Relaxed structures from a DFT study of C on Si's site in NiSi (Pnma)

They can include metastable forms and reference structures, such as a clean host or a free molecule. Learned potentials proposed many of the starting structures, and made any amorphous part.

A periodic cell (CNi48Si47), relaxed in PBEsol:
96
Lattice="0 0 -11.022 0 -10.0772 -5.511 -10.1986 0 -5.511" pbc="T T T"
Ni -10.166 -9.239 -21.018
Si -9.302 -9.244 -18.814
Si -9.282 -5.878 -18.818
Ni -7.699 -7.58 -18.262
Ni -5.148 -7.586 -17.572
Si -6.679 -9.292 -17.05
Si -6.742 -5.896 -17.019
Si -8.567 -7.567 -16.068
Si -3.464 -7.563 -16.057
Si -8.559 -4.21 -16.052
Si -8.559 -0.83 -16.052
Ni -5.045 -9.252 -15.508
Ni -10.157 -9.244 -15.504
Ni -10.167 -5.877 -15.507
Ni -5.057 -5.896 -15.503
Ni -10.128 -2.52 -15.486
Ni -7.593 -9.234 -14.825
Ni -2.513 -9.25 -14.822
Ni -7.605 -5.894 -14.813
Ni -2.516 -5.874 -14.806
Ni -7.596 -2.52 -14.809
Si -6.003 -7.562 -14.253
Si -0.923 -7.555 -14.267
Si -6.02 -4.195 -14.305
Si -6.02 -0.844 -14.305
Si -9.282 -9.238 -13.307
Si -4.184 -9.228 -13.29
Si -9.302 -5.873 -13.303
Si -4.205 -5.807 -13.268
Si -9.287 -2.52 -13.286
C -3.933 -2.52 -13.249
Ni -7.699 -7.536 -12.751
Ni -2.607 -7.536 -12.75
Ni -7.684 -4.201 -12.76
Ni -2.628 -4.106 -12.752
Ni -2.628 -0.934 -12.752
Ni -7.684 -0.838 -12.76
Ni -5.035 -3.868 -12.219
Ni -5.035 -1.172 -12.218
Ni -0.059 -7.551 -12.062
Ni -5.148 -7.531 -12.061
Ni -0.048 -4.198 -12.056
Si -6.742 -9.221 -11.508
Si -1.652 -9.229 -11.502
Si -6.679 -5.824 -11.539
Si -1.654 -5.844 -11.526
Si -6.789 -2.52 -11.48
Si -1.609 -2.52 -11.451
Si -8.567 -7.55 -10.557
Si -8.563 -4.205 -10.551
Si -8.563 -0.834 -10.551
Si -3.464 -7.553 -10.546
Si -3.476 -4.175 -10.545
Si -3.476 -0.864 -10.545
Ni -5.057 -9.221 -9.992
Ni -10.157 -5.872 -9.993
Ni -5.045 -5.865 -9.997
Ni -10.17 -2.52 -9.991
Ni -5.053 -2.52 -9.973
Ni -7.605 -9.222 -9.302
Ni -2.516 -9.242 -9.295
Ni -7.593 -5.882 -9.313
Ni -2.513 -5.867 -9.311
Ni -7.6 -2.52 -9.299
Ni -2.499 -2.52 -9.271
Si -0.923 -7.562 -8.756
Si -6.003 -7.555 -8.742
Si -6.011 -4.205 -8.742
Si -0.917 -4.198 -8.733
Si -6.011 -0.834 -8.742
Si -0.917 -0.841 -8.733
Si -4.205 -9.31 -7.757
Si -4.184 -5.889 -7.779
Si -9.296 -2.52 -7.798
Si -4.201 -2.52 -7.772
Ni -2.607 -7.58 -7.239
Ni -7.698 -4.199 -7.233
Ni -2.61 -4.195 -7.214
Ni -7.698 -0.84 -7.233
Ni -2.61 -0.845 -7.214
Ni -0.059 -7.565 -6.551
Ni -5.156 -4.215 -6.55
Ni -5.156 -0.824 -6.55
Ni -0.065 -4.197 -6.535
Ni -0.065 -0.842 -6.535
Si -1.654 -9.273 -6.015
Si -1.652 -5.888 -5.991
Si -6.73 -2.52 -5.993
Si -1.671 -2.52 -5.948
Si -3.488 -4.199 -5.018
Si -3.488 -0.84 -5.018
Ni -5.074 -2.52 -4.489
Ni -2.664 -2.52 -3.679
Si -0.934 -4.189 -3.236
Si -0.934 -0.85 -3.236
Ni -0.048 -0.842 -1.034
